Relaxed structures from a DFT study of interstitial Li at the threading mixed (a+c) dislocation in GaN (P63mc)

They can include metastable forms and reference structures, such as a clean host or a free molecule. Learned potentials proposed many of the starting structures, and made any amorphous part.

The defect in the dipole's cell (Ga336LiN336, net moment 1 μB), relaxed in r2SCAN:
673
Lattice="19.2073 -19.3712 2.4399 18.9034 19.3712 -3.2153 0 0 10.3674" pbc="T T T"
N 21.717 9.213 -1.764
N 16.98 11.991 -1.828
N 23.349 11.992 -1.775
N 20.188 11.982 -1.728
N 15.578 14.835 -1.651
Ga 13.688 10.159 -1.564
N 18.78 14.769 -1.589
N 21.953 14.761 -1.601
Ga 28.042 7.447 -1.505
Ga 26.454 10.161 -1.364
N 20.658 17.538 -1.384
N 17.488 17.574 -1.36
Ga 16.905 10.117 -1.255
Ga 15.379 12.947 -1.251
Ga 24.915 7.422 -1.198
Ga 23.306 10.156 -1.167
Ga 24.949 12.914 -1.17
Ga 26.621 4.713 -1.129
Ga 18.551 7.35 -1.134
Ga 21.76 7.387 -1.08
Ga 20.124 10.131 -1.129
Ga 18.599 12.899 -1.082
Ga 21.792 12.906 -1.061
Ga 20.335 4.614 -0.916
Ga 23.511 4.646 -0.943
Ga 17.209 15.701 -0.894
Ga 20.399 15.675 -0.887
Ga 28.601 2.079 -0.798
Ga 25.459 1.91 -0.711
Ga 19.112 18.456 -0.656
Ga 35.382 1.016 -0.567
Ga 32.222 1.268 -0.577
Ga 19.137 1.825 -0.633
Ga 22.298 1.866 -0.647
Ga 30.351 -0.533 -0.501
Ga 24.215 -0.888 -0.356
Ga 27.377 -0.821 -0.387
N 32.568 4.786 -0.362
N 7.083 4.635 -0.281
Ga 12.853 0.539 -0.128
Ga 34.175 3.796 -0.091
N 10.358 4.571 -0.116
N 8.854 7.377 -0.082
Ga 9.891 0.841 0.036
N 10.506 10.163 0.05
Ga 3.588 0.923 0.077
Ga 6.746 0.913 0.052
Ga 29.612 -3.615 0.219
N 12.119 7.315 0.208
Ga 16.785 -3.798 0.308
Ga 5.45 3.694 0.271
Ga 8.659 3.662 0.332
N 29.553 4.797 0.271
N 13.723 4.406 0.401
Ga 7.204 6.459 0.445
N 27.98 7.469 0.435
N 13.727 10.158 0.41
N 31.476 -4.381 0.475
Ga 11.931 3.573 0.555
Ga 10.427 6.407 0.629
N 15.332 7.28 0.591
N 26.407 10.183 0.58
N 12.202 -4.774 0.726
Ga 31.189 4.082 0.725
N 24.892 7.417 0.748
N 16.921 10.127 0.712
N 15.379 12.968 0.715
Ga 15.393 -6.587 0.83
Ga 31.32 -6.314 0.758
N 26.595 4.687 0.813
N 18.567 7.334 0.829
Ga 12.077 9.194 0.844
N 20.12 10.137 0.828
N 23.282 10.167 0.783
N 24.901 12.947 0.779
N 10.644 -7.439 0.888
N 17.127 4.506 0.924
Ga 29.605 6.604 0.888
N 21.761 7.376 0.874
N 18.581 12.919 0.877
N 21.759 12.93 0.892
N 20.36 4.584 1.044
N 23.521 4.624 1.008
Ga 13.675 6.287 1.012
Ga 13.841 -9.271 1.074
N 33.526 -1.648 1.128
Ga 28.019 9.272 1.065
Ga 13.706 12.029 1.06
N 17.14 15.728 1.06
N 20.343 15.708 1.067
N 7.556 -7.39 1.245
Ga 13.843 -4.062 1.183
N 25.487 1.876 1.246
N 28.65 2.001 1.153
Ga 15.281 9.168 1.191
Ga 12.276 -6.585 1.336
N 9.233 -4.668 1.274
Ga 33.149 -3.551 1.332
N 16.007 1.64 1.346
N 19.162 1.783 1.325
N 22.325 1.836 1.31
Ga 26.503 6.531 1.315
Ga 24.882 9.248 1.348
N 19.058 18.496 1.297
N 30.313 -0.555 1.429
N 35.377 1.035 1.39
N 32.245 1.327 1.362
Ga 28.196 3.832 1.405
Ga 16.954 6.4 1.405
Ga 18.513 9.202 1.419
Ga 16.938 11.986 1.392
Ga 10.692 -9.242 1.503
N 6.177 -4.61 1.513
Ga 23.372 6.48 1.52
Ga 21.721 9.225 1.467
Ga 20.167 11.978 1.499
Ga 23.348 11.991 1.459
Ga 15.421 14.819 1.497
N 11.207 -1.987 1.565
N 21.067 -0.962 1.64
N 24.224 -0.922 1.597
N 27.353 -0.851 1.56
Ga 15.599 3.513 1.579
Ga 20.19 6.452 1.551
Ga 18.721 14.748 1.621
Ga 21.921 14.747 1.626
N 8.071 -1.851 1.694
N 14.762 -1.363 1.699
N 17.894 -1.054 1.711
Ga 18.807 3.655 1.738
Ga 25.134 3.735 1.672
Ga 9.168 -6.506 1.787
N 4.916 -1.832 1.784
Ga 35.173 -0.849 1.836
N 12.833 0.569 1.801
Ga 21.994 3.7 1.76
N 34.144 3.867 1.841
Ga 20.62 17.517 1.841
Ga 10.835 -3.824 1.853
N 22.998 -3.709 1.905
N 26.178 -3.676 1.9
Ga 32.125 -0.594 1.942
Ga 17.443 17.541 1.861
N 19.854 -3.747 2
N 3.608 0.944 2.032
N 6.768 0.939 2.006
N 9.904 0.882 1.987
Ga 23.959 0.953 2.021
Ga 27.146 1.035 1.957
Ga 30.361 1.458 2.028
N 23.077 -14.725 2.132
N 24.797 -6.466 2.128
Ga 7.78 -3.709 2.147
Ga 17.664 0.833 2.094
Ga 20.798 0.913 2.062
N 19.913 -14.712 2.209
N 24.824 -11.976 2.241
N 23.259 -9.23 2.24
N 21.608 -6.488 2.165
N 28.032 -6.441 2.241
N 16.76 -3.88 2.244
N 29.415 -3.577 2.166
Ga 14.654 0.579 2.245
Ga 33.857 2.013 2.163
N 5.471 3.716 2.229
N 21.63 -11.979 2.269
N 26.472 -9.217 2.285
Ga 4.654 -3.691 2.28
Ga 25.855 -1.792 2.32
Ga 29.012 -1.662 2.28
N 8.69 3.697 2.295
N 16.791 -14.649 2.407
N 18.474 -11.966 2.439
N 20.086 -9.247 2.351
N 18.464 -6.538 2.361
Ga 19.542 -1.882 2.422
Ga 22.696 -1.838 2.351
Ga 12.882 -1.402 2.405
Ga 9.715 -1.003 2.392
N 7.22 6.472 2.404
Ga 16.386 -2.034 2.525
Ga 3.37 -0.921 2.521
Ga 6.536 -0.93 2.467
N 11.966 3.597 2.514
N 31.066 3.761 2.538
Ga 19.636 -18.438 2.568
N 16.932 -9.256 2.618
Ga 24.618 -4.59 2.612
N 10.461 6.424 2.596
Ga 21.486 -15.679 2.743
N 31.322 -6.399 2.714
Ga 21.465 -4.624 2.662
Ga 27.808 -4.541 2.664
Ga 11.568 1.701 2.715
Ga 5.223 1.849 2.727
Ga 8.393 1.817 2.732
N 15.333 -11.934 2.761
Ga 23.22 -7.377 2.815
N 15.333 -6.558 2.768
Ga 18.374 -4.684 2.845
Ga 2.059 1.849 2.763
N 29.543 6.539 2.826
N 12.107 9.187 2.821
Ga 18.352 -15.659 2.867
Ga 23.22 -12.91 2.853
Ga 21.689 -10.154 2.929
Ga 24.861 -10.135 2.891
Ga 20.077 -7.411 2.937
Ga 26.416 -7.347 2.85
Ga 7.099 4.605 2.943
Ga 32.673 4.684 2.886
Ga 20.064 -12.913 2.95
Ga 28.068 -10.137 3.003
N 13.783 -9.24 3.014
N 13.722 -3.775 3
N 13.736 6.297 2.991
N 27.969 9.241 3.006
N 13.719 12.048 3.033
Ga 18.547 -10.161 3.118
Ga 29.639 -7.332 3.077
Ga 10.362 4.528 3.098
Ga 8.834 7.354 3.14
Ga 16.939 -12.879 3.191
N 12.201 -11.895 3.207
Ga 16.961 -7.44 3.23
Ga 31.229 -4.464 3.187
N 15.309 9.172 3.166
N 12.212 -6.526 3.275
Ga 15.311 -4.721 3.324
N 33.058 -3.566 3.325
N 28.096 3.741 3.343
N 26.447 6.487 3.258
N 24.854 9.231 3.295
Ga 10.439 10.124 3.285
N 10.635 -9.207 3.444
N 16.978 6.383 3.371
Ga 12.077 7.291 3.418
N 18.524 9.202 3.38
N 21.713 9.216 3.42
N 16.953 12.011 3.361
N 23.346 11.993 3.408
Ga 15.409 -10.142 3.451
N 15.537 3.523 3.518
Ga 29.698 4.744 3.514
N 20.178 6.431 3.508
N 23.336 6.449 3.47
N 20.18 11.986 3.456
N 15.524 14.888 3.493
Ga 13.829 -12.8 3.606
N 25.064 3.685 3.618
Ga 13.756 4.419 3.636
Ga 13.676 10.152 3.622
N 18.777 14.769 3.58
N 21.951 14.761 3.579
Ga 13.836 -7.445 3.671
N 9.106 -6.463 3.73
N 18.763 3.624 3.696
N 21.941 3.659 3.714
Ga 28.041 7.447 3.679
N 10.737 -3.737 3.788
N 35.107 -0.825 3.783
Ga 15.295 7.291 3.801
Ga 26.453 10.161 3.819
N 20.658 17.541 3.796
N 17.49 17.59 3.821
Ga 12.263 -10.108 3.874
N 32.085 -0.593 3.879
N 27.068 0.99 3.918
Ga 16.894 10.128 3.925
Ga 15.347 12.986 3.921
Ga 12.35 -4.728 3.972
N 17.613 0.792 4.044
N 20.74 0.865 4.015
N 23.89 0.903 3.977
N 30.287 1.339 3.965
Ga 18.547 7.355 4.048
Ga 24.914 7.423 3.986
Ga 23.305 10.157 4.017
Ga 24.948 12.914 4.014
Ga 10.709 -7.418 4.132
N 7.709 -3.658 4.092
N 33.844 2.086 4.11
Ga 17.08 4.558 4.136
Ga 26.618 4.715 4.054
Ga 21.758 7.389 4.103
Ga 20.12 10.134 4.054
Ga 18.591 12.903 4.101
Ga 21.789 12.907 4.122
N 4.594 -3.65 4.23
N 28.907 -1.699 4.228
N 14.615 0.551 4.178
Ga 23.506 4.65 4.24
N 22.631 -1.889 4.305
N 25.783 -1.842 4.278
Ga 33.452 -1.774 4.318
N 12.824 -1.324 4.34
Ga 20.331 4.616 4.267
Ga 17.239 15.714 4.27
Ga 20.404 15.677 4.292
N 19.483 -1.937 4.376
N 6.475 -0.882 4.423
N 9.653 -0.949 4.351
Ga 28.59 2.085 4.381
N 19.648 -18.417 4.524
Ga 7.581 -7.388 4.486
Ga 9.26 -4.692 4.518
N 16.379 -2.114 4.475
N 3.313 -0.879 4.475
Ga 22.288 1.871 4.537
Ga 25.442 1.923 4.47
Ga 19.121 18.464 4.529
N 21.393 -4.67 4.613
N 24.538 -4.634 4.569
N 27.662 -4.607 4.608
Ga 35.343 0.974 4.602
Ga 32.208 1.247 4.601
Ga 15.982 1.718 4.568
Ga 19.132 1.828 4.55
N 21.498 -15.66 4.696
Ga 6.165 -4.623 4.748
Ga 30.305 -0.524 4.697
N 11.504 1.788 4.673
N 2.009 1.89 4.716
N 5.178 1.892 4.682
N 8.353 1.868 4.688
N 18.349 -15.637 4.815
N 23.225 -12.897 4.806
N 24.857 -10.138 4.848
N 23.184 -7.4 4.769
N 26.393 -7.372 4.813
N 18.288 -4.744 4.789
Ga 11.153 -2.072 4.8
Ga 24.18 -0.881 4.825
Ga 27.292 -0.775 4.798
N 32.572 4.784 4.821
N 20.052 -12.902 4.899
N 21.668 -10.157 4.879
N 20.024 -7.436 4.884
Ga 8.037 -1.882 4.921
Ga 14.73 -1.282 4.937
Ga 17.869 -0.992 4.934
Ga 21.033 -0.921 4.868
N 7.083 4.64 4.905
N 28.071 -10.157 4.97
N 29.595 -7.412 5.038
Ga 4.882 -1.852 5.012
N 16.907 -12.862 5.132
N 18.508 -10.165 5.062
N 30.751 -4.634 5.052
Ga 22.945 -3.676 5.138
Ga 26.072 -3.634 5.145
Ga 29.115 -3.479 5.076
Ga 12.85 0.541 5.057
Ga 34.171 3.781 5.09
N 10.358 4.578 5.069
N 8.859 7.395 5.108
N 16.888 -7.474 5.173
Ga 19.829 -3.709 5.235
Ga 9.888 0.843 5.22
Ga 6.742 0.913 5.236
Ga 18.111 -17.499 5.287
N 15.189 -4.814 5.261
Ga 3.58 0.922 5.26
N 10.514 10.219 5.255
Ga 19.958 -14.753 5.445
Ga 23.108 -14.754 5.362
N 15.352 -10.162 5.392
Ga 21.599 -6.465 5.398
Ga 24.761 -6.441 5.352
N 12.12 7.333 5.392
N 13.761 -12.844 5.545
Ga 21.656 -11.993 5.503
Ga 24.83 -11.987 5.469
Ga 23.259 -9.223 5.471
Ga 26.449 -9.211 5.508
Ga 27.957 -6.395 5.465
Ga 16.777 -3.798 5.493
Ga 5.449 3.696 5.456
Ga 8.659 3.666 5.517
N 29.554 4.799 5.452
Ga 16.86 -14.706 5.648
Ga 20.109 -9.241 5.589
N 13.76 -7.482 5.611
Ga 18.481 -6.511 5.603
N 13.72 4.414 5.584
Ga 7.208 6.468 5.631
N 27.98 7.469 5.619
N 13.72 10.207 5.595
Ga 18.523 -11.987 5.679
Ga 31.175 -6.509 5.731
Ga 11.93 3.578 5.74
N 12.2 -10.139 5.813
Ga 10.429 6.418 5.814
N 15.327 7.294 5.774
N 26.408 10.182 5.763
Ga 16.978 -9.268 5.86
N 12.2 -4.774 5.91
Ga 31.192 4.085 5.904
N 24.892 7.417 5.931
N 16.923 10.13 5.891
N 15.403 13.009 5.894
Ga 15.398 -11.973 6.003
Ga 15.39 -6.588 6.014
N 26.593 4.69 5.995
N 18.566 7.335 6.011
Ga 12.076 9.219 6.031
N 20.122 10.134 6.011
N 23.283 10.165 5.967
N 24.904 12.946 5.962
N 10.642 -7.44 6.071
N 17.125 4.51 6.107
Ga 29.606 6.605 6.071
N 21.76 7.375 6.057
N 18.597 12.92 6.062
N 21.766 12.928 6.075
N 20.359 4.584 6.227
N 23.519 4.625 6.191
Ga 13.673 6.295 6.197
Ga 28.02 9.272 6.249
Ga 13.716 12.08 6.242
N 17.289 15.75 6.227
N 20.394 15.713 6.246
Ga 13.84 -9.271 6.258
N 33.547 -1.591 6.284
N 28.648 2.011 6.332
Ga 12.271 -11.934 6.45
N 7.555 -7.39 6.428
Ga 13.84 -4.063 6.368
N 25.481 1.884 6.429
Ga 15.281 9.183 6.378
Ga 12.274 -6.586 6.52
N 9.232 -4.668 6.458
N 32.248 1.353 6.538
N 16.007 1.641 6.529
N 19.161 1.784 6.509
N 22.322 1.837 6.494
Ga 26.503 6.532 6.499
Ga 24.883 9.247 6.532
N 19.097 18.51 6.481
N 30.316 -0.525 6.617
N 35.383 1.067 6.558
Ga 28.196 3.839 6.587
Ga 16.952 6.405 6.588
Ga 18.515 9.201 6.602
Ga 16.953 11.982 6.572
Ga 23.353 11.988 6.642
Ga 10.692 -9.242 6.687
N 6.176 -4.609 6.695
N 11.206 -1.986 6.749
N 27.329 -0.817 6.744
Ga 20.19 6.452 6.735
Ga 23.371 6.48 6.704
Ga 21.723 9.223 6.651
Ga 20.177 11.971 6.682
N 21.063 -0.962 6.825
N 24.215 -0.918 6.78
Ga 15.603 3.514 6.766
Ga 18.805 14.745 6.818
Ga 21.952 14.744 6.812
Ga 15.675 14.819 6.772
Ga 30.97 -4.202 6.927
Ga 33.42 -3.391 6.88
N 8.07 -1.85 6.878
N 14.76 -1.363 6.883
N 17.892 -1.054 6.895
Ga 18.806 3.655 6.922
Ga 21.993 3.701 6.945
Ga 25.132 3.739 6.858
Ga 9.167 -6.506 6.97
Ga 10.834 -3.823 7.037
N 29.213 -3.449 7.031
N 4.915 -1.831 6.966
Ga 35.202 -0.798 7.017
N 12.833 0.57 6.986
N 34.145 3.877 7.024
Ga 20.646 17.519 7.028
Ga 17.494 17.559 7.048
N 22.99 -3.708 7.093
N 26.162 -3.662 7.108
Ga 32.132 -0.561 7.126
N 18.056 -17.456 7.238
N 19.85 -3.748 7.185
N 3.609 0.946 7.215
N 6.768 0.941 7.19
N 9.904 0.884 7.171
Ga 20.797 0.913 7.247
Ga 23.958 0.956 7.206
Ga 27.141 1.059 7.152
Ga 30.372 1.497 7.219
N 23.074 -14.725 7.316
N 21.606 -6.489 7.35
N 24.792 -6.46 7.31
Ga 7.779 -3.708 7.33
Ga 17.664 0.833 7.279
N 19.905 -14.72 7.393
N 24.826 -11.972 7.427
N 23.259 -9.229 7.426
N 28.025 -6.379 7.432
N 16.758 -3.882 7.429
Ga 14.654 0.579 7.429
Ga 33.862 2.026 7.351
N 5.475 3.721 7.413
N 21.628 -11.982 7.454
N 20.085 -9.249 7.535
N 26.477 -9.2 7.47
N 18.462 -6.539 7.546
Ga 4.655 -3.69 7.462
Ga 22.694 -1.836 7.538
Ga 25.85 -1.777 7.513
Ga 28.997 -1.594 7.472
N 8.691 3.7 7.479
N 16.785 -14.658 7.59
N 18.473 -11.97 7.623
Ga 19.541 -1.882 7.607
Ga 12.881 -1.4 7.589
Ga 9.715 -1.002 7.575
N 7.232 6.487 7.59
N 31.277 -6.187 7.727
Ga 16.385 -2.035 7.709
Ga 3.372 -0.919 7.704
Ga 6.537 -0.929 7.651
N 11.966 3.599 7.699
N 31.063 3.761 7.718
Ga 19.62 -18.447 7.751
N 16.932 -9.257 7.802
Ga 21.463 -4.624 7.849
Ga 24.617 -4.586 7.806
N 10.466 6.432 7.78
Ga 21.481 -15.682 7.927
N 15.334 -11.936 7.945
Ga 27.839 -4.485 7.896
Ga 11.568 1.703 7.899
Ga 8.394 1.819 7.915
Ga 2.063 1.853 7.946
Ga 5.225 1.853 7.91
Ga 18.341 -15.673 8.047
Ga 23.222 -12.908 8.037
Ga 23.22 -7.375 7.999
Ga 26.423 -7.327 8.031
N 15.333 -6.56 7.952
Ga 18.373 -4.685 8.029
N 29.544 6.538 8.009
N 12.127 9.197 8.001
Ga 20.062 -12.918 8.134
Ga 21.689 -10.155 8.113
Ga 24.867 -10.127 8.075
Ga 20.076 -7.413 8.121
Ga 7.103 4.614 8.126
Ga 32.671 4.685 8.07
Ga 28.077 -10.108 8.197
N 13.784 -9.241 8.198
N 13.723 -3.777 8.185
N 13.738 6.299 8.175
N 27.97 9.241 8.19
N 13.754 12.061 8.223
Ga 18.547 -10.164 8.302
Ga 29.68 -7.223 8.259
Ga 10.363 4.533 8.281
Ga 8.849 7.378 8.321
N 15.32 9.17 8.347
Ga 16.938 -12.886 8.374
N 12.203 -11.896 8.39
Ga 16.96 -7.442 8.414
N 26.448 6.485 8.443
Ga 10.493 10.194 8.449
N 12.213 -6.528 8.459
Ga 15.311 -4.722 8.508
N 28.098 3.738 8.527
N 24.855 9.23 8.479
Ga 15.41 -10.144 8.635
N 10.636 -9.208 8.628
N 16.982 6.381 8.554
Ga 12.081 7.299 8.601
N 18.533 9.195 8.563
N 33.512 -3.369 8.739
N 15.54 3.522 8.703
Ga 29.697 4.744 8.7
N 20.182 6.427 8.692
N 23.339 6.447 8.655
Ga 13.831 -12.802 8.789
N 25.07 3.679 8.804
Ga 13.757 4.419 8.82
Ga 13.837 -7.447 8.855
N 9.108 -6.464 8.913
N 18.766 3.623 8.88
N 21.945 3.656 8.899
N 10.74 -3.738 8.972
N 35.205 -0.741 8.965
Ga 15.299 7.29 8.985
Ga 12.265 -10.109 9.058
Li 32.105 -4.609 9.092
N 32.143 -0.559 9.056
N 27.092 0.975 9.111
Ga 12.351 -4.729 9.156
N 17.618 0.791 9.228
N 20.748 0.862 9.2
N 23.904 0.898 9.162
N 30.307 1.351 9.155
Ga 10.71 -7.419 9.316
N 7.716 -3.658 9.275
N 33.862 2.104 9.301
Ga 17.083 4.557 9.321
N 4.613 -3.649 9.412
N 29.009 -1.764 9.424
N 14.618 0.55 9.361
N 22.658 -1.889 9.492
N 25.834 -1.842 9.467
N 12.828 -1.325 9.524
N 9.658 -0.949 9.534
N 19.496 -1.937 9.561
Ga 33.581 -1.641 9.555
N 6.483 -0.881 9.606
N 19.649 -18.411 9.706
Ga 7.583 -7.389 9.669
Ga 9.265 -4.693 9.702
N 16.385 -2.114 9.659
N 3.33 -0.876 9.657
N 21.428 -4.664 9.799
N 24.631 -4.62 9.762
Ga 15.985 1.716 9.752
N 21.501 -15.656 9.879
Ga 6.176 -4.625 9.932
N 27.967 -4.537 9.874
N 11.506 1.786 9.856
N 2.021 1.895 9.899
N 5.184 1.892 9.864
N 8.356 1.866 9.871
N 18.352 -15.627 9.995
N 23.231 -12.89 9.99
N 24.874 -10.123 10.032
N 23.208 -7.388 9.954
N 26.443 -7.343 9.994
N 18.302 -4.742 9.973
Ga 11.156 -2.073 9.983
N 20.056 -12.897 10.082
N 21.676 -10.151 10.063
N 20.035 -7.431 10.068
Ga 8.042 -1.883 10.105
Ga 14.734 -1.282 10.121
Ga 17.877 -0.994 10.118
Ga 21.05 -0.924 10.052
N 18.512 -10.161 10.246
N 28.106 -10.113 10.159
N 29.751 -7.276 10.24
Ga 4.894 -1.853 10.196
N 16.909 -12.857 10.315
Ga 22.996 -3.676 10.319
Ga 26.215 -3.629 10.317
N 16.893 -7.472 10.356
N 15.195 -4.813 10.444
Ga 19.849 -3.709 10.418
Ga 18.119 -17.485 10.469
Ga 23.112 -14.749 10.546
Ga 24.794 -6.432 10.538
Ga 19.962 -14.748 10.628
N 15.354 -10.161 10.576
Ga 21.614 -6.462 10.582
Ga 28.035 -6.39 10.646
N 13.761 -12.843 10.729
Ga 21.66 -11.988 10.687
Ga 24.837 -11.978 10.652
Ga 23.27 -9.215 10.654
Ga 26.469 -9.193 10.693
Ga 16.862 -14.701 10.831
Ga 20.114 -9.238 10.772
N 13.762 -7.481 10.794
Ga 18.488 -6.51 10.786
Ga 18.526 -11.984 10.862
N 12.201 -10.138 10.997
Ga 16.98 -9.267 11.044
Ga 15.399 -11.972 11.186
Ga 12.271 -11.934 11.634
N 18.084 -17.429 12.422
